Relaxed structures from a DFT study of Al on Si's site at the Frank partial of interstitial type in Si (Fd-3m)

They can include metastable forms and reference structures, such as a clean host or a free molecule. Learned potentials proposed many of the starting structures, and made any amorphous part.

The defect in the dipole's cell (AlSi623, charge +1), relaxed in r2SCAN:
624
Lattice="20.0514 -20.3168 -0.0005 20.2121 20.3168 -0.0013 0 0 15.3992" pbc="T T T"
Si 25.359 -12.392 0.021
Si 18.648 -9.758 0.018
Si 14.12 -9.159 0.004
Si 20.897 -9.012 0.038
Si 14.137 -6.768 0.042
Si 25.564 6.796 0.037
Si 18.8 9.016 0.037
Si 25.579 9.186 0
Si 21.047 9.768 0.015
Si 14.335 12.392 0.021
Si 25.373 -10.047 0.057
Si 27.661 -9.523 0.099
Si 27.654 -7.139 0.113
Si 20.922 -6.662 0.076
Si 29.923 -6.564 0.125
Si 23.201 -5.978 0.095
Si 16.372 -5.897 0.066
Si 23.25 -3.606 0.13
Si 16.387 -3.517 0.115
Si 11.8 -2.815 0.119
Si 18.667 -2.738 0.123
Si 21.045 2.749 0.12
Si 27.937 2.922 0.092
Si 23.324 3.531 0.108
Si 16.455 3.6 0.135
Si 23.332 5.912 0.061
Si 16.497 5.976 0.096
Si 9.776 6.558 0.13
Si 18.776 6.665 0.075
Si 12.043 7.135 0.116
Si 12.038 9.517 0.099
Si 14.323 10.048 0.057
Si 29.936 -4.166 0.18
Si 25.534 -2.896 0.152
Si 25.545 -0.492 0.22
Si 18.718 -0.366 0.185
Si 20.998 0.376 0.181
Si 14.167 2.891 0.164
Si 9.758 4.159 0.176
Si 14.176 0.471 0.275
Si 11.913 -0.298 0.425
Al 27.897 0.379 0.454
Si 8.294 -1.342 1.472
Si 31.359 1.359 1.496
Si 6.007 -1.135 1.6
Si 33.65 1.152 1.619
Si 35.824 -1.955 1.748
Si 33.711 -1.113 1.676
Si 5.95 1.127 1.664
Si 3.84 1.96 1.745
Si 37.8 1.982 1.74
Si 22.077 18.349 1.736
Si 19.737 -19.146 1.758
Si 17.558 -15.993 1.84
Si 6.382 -4.767 1.841
Si 8.501 -3.637 1.839
Si 31.188 3.667 1.831
Si 33.308 4.79 1.843
Si 22.126 16.008 1.837
Si 19.928 19.159 1.755
Si 24.116 -16.057 1.874
Si 19.754 -15.201 1.859
Si 13.082 -13.2 1.869
Si 26.441 -13.25 1.946
Si 19.752 -12.87 1.9
Si 15.265 -12.227 1.89
Si 21.988 -12.143 1.921
Si 15.275 -9.87 1.926
Si 10.809 -9.569 1.891
Si 17.503 -9.015 1.947
Si 10.857 -7.191 1.888
Si 33.329 -4.742 1.906
Si 35.626 -4.256 1.873
Si 6.362 4.741 1.901
Si 28.838 7.226 1.886
Si 22.195 9.03 1.943
Si 28.886 9.602 1.892
Si 24.421 9.892 1.922
Si 17.705 12.148 1.92
Si 24.429 12.249 1.886
Si 19.938 12.88 1.897
Si 13.254 13.248 1.947
Si 26.611 13.225 1.865
Si 19.932 15.211 1.856
Si 28.74 -10.442 2.028
Si 22.01 -9.808 1.961
Si 24.287 -9.183 1.984
Si 31 -7.501 2.037
Si 24.31 -6.82 2.017
Si 17.522 -6.654 1.987
Si 26.592 -6.202 2.041
Si 12.98 -6.031 1.97
Si 19.785 -5.88 2.004
Si 12.97 -3.595 2.034
Si 19.822 -3.516 2.043
Si 15.231 -2.737 2.047
Si 24.492 2.75 2.031
Si 19.889 3.526 2.041
Si 26.744 3.642 2.015
Si 19.919 5.89 2.002
Si 26.714 6.068 1.976
Si 13.109 6.202 2.045
Si 22.18 6.668 1.982
Si 15.39 6.821 2.018
Si 8.696 7.493 2.04
Si 15.411 9.184 1.984
Si 17.686 9.813 1.959
Si 10.958 10.436 2.027
Si 26.631 -3.796 2.072
Si 22.113 -2.787 2.057
Si 22.148 -0.409 2.109
Si 24.43 0.346 2.133
Si 17.575 0.42 2.117
Si 17.6 2.796 2.062
Si 10.792 3.153 2.135
Si 13.072 3.795 2.08
Si 28.918 -3.171 2.16
Si 15.306 -0.343 2.172
Si 10.875 0.715 2.424
Si 28.873 -0.757 2.466
Si 8.821 -0.071 3.335
Si 30.883 0.072 3.377
Si 5.027 -1.926 3.548
Si 32.55 -1.59 3.618
Si 7.15 1.596 3.584
Si 34.642 1.942 3.561
Si 20.751 -18.34 3.687
Si 2.871 -1.157 3.652
Si 36.826 -1.145 3.671
Si 2.839 1.157 3.67
Si 36.797 1.171 3.657
Si 18.916 18.35 3.685
Si 20.829 -15.998 3.779
Si 23.047 -15.26 3.801
Si 16.466 -15.226 3.772
Si 16.43 -12.904 3.811
Si 23.077 -12.947 3.843
Si 18.643 -12.097 3.829
Si 11.956 -10.228 3.817
Si 9.708 -6.538 3.803
Si 5.178 -4.215 3.756
Si 9.727 -4.148 3.788
Si 32.254 -3.88 3.828
Si 7.442 3.882 3.822
Si 29.965 4.172 3.782
Si 34.51 4.234 3.757
Si 29.987 6.564 3.799
Si 32.122 7.724 3.797
Si 27.738 10.257 3.816
Si 21.05 12.109 3.826
Si 27.783 12.62 3.796
Si 23.261 12.921 3.807
Si 16.616 12.95 3.842
Si 23.221 15.243 3.768
Si 16.642 15.264 3.801
Si 18.858 16.008 3.777
Si 25.358 -12.392 3.871
Si 25.373 -10.048 3.907
Si 18.65 -9.757 3.868
Si 27.66 -9.522 3.95
Si 14.117 -9.163 3.854
Si 20.899 -9.008 3.888
Si 14.136 -6.771 3.892
Si 20.925 -6.657 3.926
Si 23.205 -5.97 3.944
Si 16.371 -5.898 3.915
Si 23.327 3.528 3.95
Si 23.331 5.911 3.91
Si 16.497 5.975 3.946
Si 18.776 6.665 3.924
Si 25.559 6.803 3.892
Si 18.799 9.016 3.887
Si 25.576 9.192 3.854
Si 12.039 9.517 3.95
Si 21.047 9.768 3.865
Si 14.324 10.047 3.908
Si 14.336 12.391 3.873
Si 27.657 -7.139 3.963
Si 29.929 -6.575 3.985
Si 29.942 -4.185 4.035
Si 23.251 -3.594 3.981
Si 16.387 -3.518 3.964
Si 25.539 -2.886 4.004
Si 11.8 -2.815 3.969
Si 18.666 -2.739 3.972
Si 18.718 -0.367 4.032
Si 20.998 0.376 4.025
Si 21.046 2.749 3.968
Si 27.9 2.829 3.953
Si 14.168 2.891 4.013
Si 16.455 3.6 3.984
Si 9.757 4.16 4.026
Si 9.776 6.557 3.98
Si 12.043 7.135 3.966
Si 25.542 -0.464 4.1
Si 14.176 0.471 4.124
Si 11.913 -0.299 4.274
Si 27.811 0.294 4.281
Si 8.292 -1.341 5.322
Si 31.403 1.359 5.34
Si 6.004 -1.135 5.451
Si 33.748 -1.113 5.538
Si 5.948 1.127 5.514
Si 33.684 1.15 5.475
Si 19.739 -19.145 5.61
Si 35.851 -1.955 5.608
Si 3.837 1.958 5.597
Si 37.805 1.981 5.592
Si 22.076 18.35 5.587
Si 19.926 19.16 5.607
Si 24.115 -16.059 5.723
Si 17.559 -15.994 5.691
Si 19.754 -15.202 5.709
Si 13.082 -13.203 5.718
Si 19.753 -12.87 5.75
Si 15.264 -12.229 5.739
Si 10.808 -9.572 5.74
Si 10.857 -7.193 5.737
Si 6.381 -4.765 5.691
Si 35.628 -4.255 5.725
Si 8.501 -3.636 5.689
Si 31.191 3.658 5.683
Si 33.308 4.788 5.691
Si 28.838 7.216 5.733
Si 28.886 9.596 5.738
Si 24.427 12.251 5.738
Si 19.938 12.88 5.747
Si 26.61 13.227 5.715
Si 19.933 15.212 5.706
Si 22.126 16.009 5.686
Si 26.441 -13.251 5.795
Si 21.988 -12.142 5.771
Si 15.274 -9.872 5.776
Si 22.011 -9.807 5.81
Si 24.287 -9.181 5.834
Si 17.503 -9.016 5.796
Si 17.521 -6.655 5.836
Si 12.979 -6.032 5.82
Si 33.332 -4.74 5.753
Si 6.361 4.74 5.75
Si 26.718 6.05 5.814
Si 22.179 6.667 5.831
Si 22.195 9.029 5.793
Si 15.411 9.183 5.834
Si 17.686 9.812 5.809
Si 24.419 9.895 5.774
Si 17.705 12.148 5.77
Si 13.255 13.25 5.798
Si 28.741 -10.444 5.878
Si 31.004 -7.508 5.892
Si 24.31 -6.818 5.866
Si 26.592 -6.201 5.89
Si 19.784 -5.881 5.853
Si 26.627 -3.793 5.922
Si 12.969 -3.596 5.884
Si 19.818 -3.517 5.893
Si 22.106 -2.787 5.907
Si 15.23 -2.738 5.896
Si 24.474 2.749 5.887
Si 17.6 2.795 5.911
Si 19.889 3.526 5.889
Si 26.733 3.61 5.87
Si 13.072 3.794 5.929
Si 19.918 5.89 5.852
Si 13.11 6.2 5.893
Si 15.39 6.82 5.868
Si 8.695 7.493 5.89
Si 10.959 10.432 5.88
Si 28.907 -3.15 5.982
Si 22.134 -0.411 5.958
Si 15.306 -0.343 6.021
Si 17.575 0.42 5.964
Si 24.403 0.352 5.999
Si 10.792 3.152 5.985
Si 28.815 -0.708 6.284
Si 10.875 0.715 6.273
Si 8.822 -0.071 7.184
Si 30.861 0.082 7.196
Si 5.024 -1.925 7.399
Si 32.531 -1.586 7.448
Si 7.15 1.596 7.433
Si 34.655 1.944 7.419
Si 20.747 -18.342 7.542
Si 2.866 -1.157 7.505
Si 36.838 -1.143 7.532
Si 2.836 1.156 7.523
Si 36.806 1.172 7.512
Si 18.924 18.35 7.544
Si 20.829 -15.999 7.63
Si 16.466 -15.225 7.621
Si 5.177 -4.214 7.606
Si 9.727 -4.149 7.637
Si 29.965 4.17 7.632
Si 34.51 4.235 7.608
Si 29.986 6.562 7.648
Si 32.121 7.722 7.645
Si 27.784 12.618 7.643
Si 23.22 15.245 7.618
Si 18.859 16.008 7.629
Si 23.046 -15.261 7.651
Si 16.431 -12.904 7.661
Si 23.077 -12.947 7.693
Si 25.358 -12.392 7.72
Si 18.643 -12.097 7.678
Si 11.955 -10.23 7.666
Si 18.65 -9.757 7.718
Si 14.117 -9.164 7.703
Si 20.898 -9.008 7.738
Si 14.136 -6.772 7.741
Si 9.707 -6.539 7.651
Si 32.251 -3.877 7.672
Si 7.442 3.881 7.671
Si 25.563 6.789 7.736
Si 18.799 9.016 7.737
Si 25.579 9.183 7.699
Si 21.046 9.768 7.715
Si 27.739 10.253 7.664
Si 21.049 12.109 7.676
Si 14.338 12.391 7.722
Si 16.617 12.95 7.693
Si 23.258 12.925 7.657
Si 16.644 15.264 7.651
Si 25.373 -10.049 7.756
Si 27.66 -9.523 7.798
Si 27.655 -7.14 7.811
Si 20.924 -6.658 7.775
Si 29.922 -6.563 7.825
Si 23.204 -5.97 7.794
Si 16.37 -5.899 7.765
Si 23.246 -3.595 7.831
Si 16.385 -3.519 7.814
Si 11.8 -2.815 7.818
Si 18.664 -2.739 7.822
Si 21.04 2.749 7.819
Si 27.894 2.831 7.811
Si 23.318 3.53 7.806
Si 16.455 3.6 7.834
Si 23.329 5.911 7.76
Si 16.497 5.975 7.796
Si 9.776 6.556 7.829
Si 18.775 6.665 7.774
Si 12.043 7.131 7.815
Si 12.041 9.51 7.798
Si 14.324 10.047 7.757
Si 29.937 -4.163 7.87
Si 25.533 -2.886 7.855
Si 18.713 -0.367 7.882
Si 20.99 0.377 7.876
Si 14.167 2.891 7.863
Si 9.757 4.159 7.875
Si 25.518 -0.464 7.958
Si 14.175 0.471 7.973
Si 11.913 -0.299 8.123
Si 27.775 0.309 8.122
Si 8.294 -1.342 9.17
Si 31.382 1.36 9.176
Si 6.006 -1.136 9.3
Si 33.666 1.152 9.318
Si 33.722 -1.111 9.377
Si 5.95 1.126 9.364
Si 3.839 1.958 9.446
Si 22.074 18.349 9.444
Si 19.734 -19.146 9.467
Si 17.559 -15.994 9.541
Si 6.382 -4.765 9.54
Si 8.501 -3.636 9.538
Si 35.831 -1.952 9.456
Si 37.796 1.98 9.454
Si 31.189 3.659 9.534
Si 33.306 4.789 9.54
Si 22.126 16.009 9.539
Si 19.924 19.159 9.467
Si 24.115 -16.059 9.573
Si 19.754 -15.202 9.558
Si 26.441 -13.252 9.644
Si 13.081 -13.202 9.567
Si 19.753 -12.871 9.599
Si 15.264 -12.228 9.588
Si 21.988 -12.143 9.62
Si 15.274 -9.872 9.625
Si 10.808 -9.572 9.589
Si 17.502 -9.017 9.646
Si 10.857 -7.193 9.586
Si 33.331 -4.739 9.598
Si 35.627 -4.254 9.572
Si 6.361 4.739 9.6
Si 28.837 7.217 9.583
Si 22.194 9.03 9.642
Si 28.886 9.597 9.587
Si 24.418 9.896 9.617
Si 17.706 12.148 9.621
Si 24.427 12.251 9.583
Si 19.938 12.88 9.598
Si 26.61 13.226 9.563
Si 13.254 13.251 9.645
Si 19.934 15.211 9.558
Si 28.74 -10.446 9.726
Si 22.01 -9.808 9.659
Si 24.286 -9.183 9.682
Si 31.004 -7.51 9.728
Si 24.308 -6.82 9.715
Si 17.52 -6.655 9.686
Si 26.59 -6.205 9.738
Si 12.979 -6.032 9.669
Si 19.783 -5.881 9.703
Si 12.969 -3.596 9.733
Si 19.816 -3.518 9.743
Si 15.23 -2.738 9.746
Si 24.47 2.75 9.74
Si 19.887 3.527 9.742
Si 26.729 3.612 9.727
Si 19.917 5.89 9.701
Si 26.717 6.052 9.666
Si 13.109 6.2 9.744
Si 22.178 6.667 9.681
Si 15.39 6.82 9.718
Si 8.695 7.492 9.739
Si 15.411 9.183 9.684
Si 17.686 9.812 9.66
Si 10.959 10.43 9.723
Si 26.624 -3.797 9.77
Si 28.905 -3.155 9.828
Si 22.104 -2.788 9.759
Si 22.124 -0.411 9.81
Si 17.571 0.42 9.815
Si 17.599 2.796 9.762
Si 10.792 3.152 9.834
Si 13.072 3.794 9.78
Si 15.304 -0.343 9.871
Si 24.389 0.352 9.855
Si 28.811 -0.712 10.103
Si 10.876 0.715 10.122
Si 8.823 -0.072 11.034
Si 30.842 0.094 11.038
Si 5.029 -1.927 11.248
Si 32.509 -1.583 11.295
Si 7.152 1.595 11.283
Si 34.616 1.941 11.278
Si 20.752 -18.341 11.391
Si 2.874 -1.158 11.355
Si 36.812 -1.144 11.386
Si 2.84 1.156 11.373
Si 36.777 1.171 11.368
Si 18.904 18.351 11.397
Si 20.829 -15.999 11.479
Si 23.046 -15.261 11.501
Si 16.465 -15.227 11.47
Si 16.429 -12.905 11.51
Si 23.076 -12.947 11.542
Si 18.642 -12.098 11.527
Si 11.955 -10.228 11.515
Si 9.707 -6.538 11.501
Si 5.179 -4.216 11.456
Si 9.727 -4.148 11.486
Si 32.253 -3.878 11.519
Si 7.442 3.882 11.521
Si 29.964 4.174 11.482
Si 34.508 4.235 11.457
Si 29.986 6.566 11.498
Si 32.121 7.724 11.494
Si 25.575 9.193 11.544
Si 27.738 10.257 11.511
Si 21.05 12.109 11.526
Si 27.783 12.62 11.492
Si 23.261 12.921 11.507
Si 16.615 12.951 11.543
Si 23.222 15.242 11.468
Si 16.642 15.265 11.5
Si 18.857 16.008 11.478
Si 25.357 -12.394 11.569
Si 25.372 -10.051 11.605
Si 18.649 -9.757 11.567
Si 27.658 -9.528 11.646
Si 14.117 -9.163 11.553
Si 20.898 -9.01 11.587
Si 14.136 -6.771 11.591
Si 20.923 -6.659 11.625
Si 23.203 -5.973 11.643
Si 16.37 -5.899 11.614
Si 23.329 5.913 11.609
Si 16.497 5.975 11.646
Si 18.776 6.664 11.624
Si 25.556 6.805 11.58
Si 18.8 9.015 11.587
Si 12.038 9.517 11.648
Si 21.047 9.768 11.565
Si 14.323 10.047 11.606
Si 14.336 12.391 11.57
Si 27.654 -7.146 11.659
Si 29.924 -6.582 11.663
Si 29.942 -4.194 11.701
Si 23.246 -3.598 11.681
Si 16.385 -3.519 11.664
Si 25.534 -2.891 11.705
Si 11.8 -2.815 11.669
Si 18.663 -2.739 11.673
Si 18.709 -0.367 11.732
Si 20.984 0.377 11.728
Si 21.041 2.749 11.67
Si 27.891 2.839 11.669
Si 14.167 2.891 11.714
Si 23.321 3.531 11.663
Si 16.454 3.6 11.685
Si 9.757 4.159 11.725
Si 9.776 6.557 11.678
Si 12.042 7.135 11.666
Si 25.508 -0.47 11.805
Si 14.176 0.471 11.824
Si 27.769 0.303 11.949
Si 11.914 -0.299 11.974
Si 8.296 -1.342 13.021
Si 31.323 1.355 13.044
Si 6.009 -1.136 13.15
Si 33.684 -1.11 13.236
Si 5.952 1.126 13.214
Si 33.622 1.152 13.183
Si 19.734 -19.146 13.311
Si 35.802 -1.95 13.313
Si 3.842 1.959 13.295
Si 37.796 1.981 13.295
Si 22.077 18.348 13.288
Si 19.927 19.158 13.309
Si 24.116 -16.057 13.423
Si 17.558 -15.994 13.39
Si 19.753 -15.202 13.408
Si 13.081 -13.199 13.417
Si 19.752 -12.87 13.449
Si 15.264 -12.227 13.438
Si 10.809 -9.569 13.438
Si 10.857 -7.191 13.436
Si 6.383 -4.767 13.39
Si 33.328 -4.742 13.447
Si 35.623 -4.255 13.422
Si 8.502 -3.637 13.388
Si 31.186 3.668 13.388
Si 6.362 4.74 13.45
Si 33.308 4.791 13.388
Si 28.838 7.226 13.43
Si 28.886 9.603 13.435
Si 24.429 12.249 13.435
Si 19.939 12.88 13.447
Si 26.612 13.224 13.414
Si 19.933 15.211 13.406
Si 22.126 16.007 13.387
Si 26.441 -13.25 13.494
Si 21.988 -12.143 13.47
Si 15.274 -9.87 13.475
Si 22.009 -9.808 13.509
Si 24.287 -9.185 13.532
Si 17.503 -9.016 13.495
Si 17.521 -6.655 13.535
Si 12.979 -6.031 13.519
Si 26.711 6.072 13.502
Si 22.18 6.668 13.532
Si 22.195 9.03 13.493
Si 15.411 9.184 13.533
Si 17.686 9.812 13.509
Si 24.421 9.892 13.471
Si 17.705 12.148 13.469
Si 13.252 13.248 13.494
Si 28.739 -10.444 13.576
Si 30.999 -7.502 13.584
Si 24.307 -6.822 13.565
Si 26.592 -6.21 13.586
Si 19.784 -5.881 13.553
Si 26.627 -3.804 13.62
Si 12.969 -3.595 13.584
Si 19.818 -3.517 13.593
Si 22.108 -2.789 13.61
Si 15.23 -2.737 13.597
Si 17.599 2.796 13.612
Si 24.483 2.75 13.592
Si 19.888 3.526 13.592
Si 26.733 3.65 13.577
Si 13.072 3.795 13.629
Si 19.919 5.89 13.552
Si 13.109 6.202 13.594
Si 15.39 6.821 13.568
Si 8.696 7.492 13.589
Si 10.957 10.435 13.576
Si 28.928 -3.193 13.653
Si 22.126 -0.411 13.654
Si 15.306 -0.343 13.722
Si 24.393 0.347 13.711
Si 17.574 0.42 13.668
Si 10.792 3.153 13.684
Si 28.797 -0.803 13.863
Si 10.876 0.715 13.973
Si 8.824 -0.072 14.884
Si 30.784 0.078 14.916
Si 5.029 -1.926 15.097
Si 7.153 1.596 15.133
Si 34.627 1.945 15.114
Si 20.752 -18.34 15.237
Si 32.482 -1.59 15.163
Si 2.873 -1.158 15.201
Si 36.822 -1.145 15.224
Si 2.839 1.156 15.22
Si 36.785 1.171 15.208
Si 18.912 18.35 15.237
Si 20.829 -15.998 15.329
Si 16.464 -15.226 15.32
Si 5.178 -4.216 15.306
Si 9.727 -4.149 15.337
Si 29.974 4.227 15.331
Si 34.506 4.237 15.307
Si 29.997 6.597 15.348
Si 32.129 7.738 15.345
Si 27.784 12.618 15.344
Si 23.222 15.242 15.317
Si 16.64 15.264 15.349
Si 18.856 16.007 15.327
Si 23.047 -15.26 15.351
Si 16.429 -12.904 15.36
Si 23.077 -12.945 15.392
Si 18.642 -12.098 15.378
Si 11.959 -10.218 15.366
Si 9.708 -6.539 15.352
Si 32.254 -3.889 15.374
Si 7.442 3.882 15.372
Si 27.74 10.254 15.364
Si 21.05 12.109 15.375
Si 16.615 12.95 15.391
Si 23.261 12.921 15.357
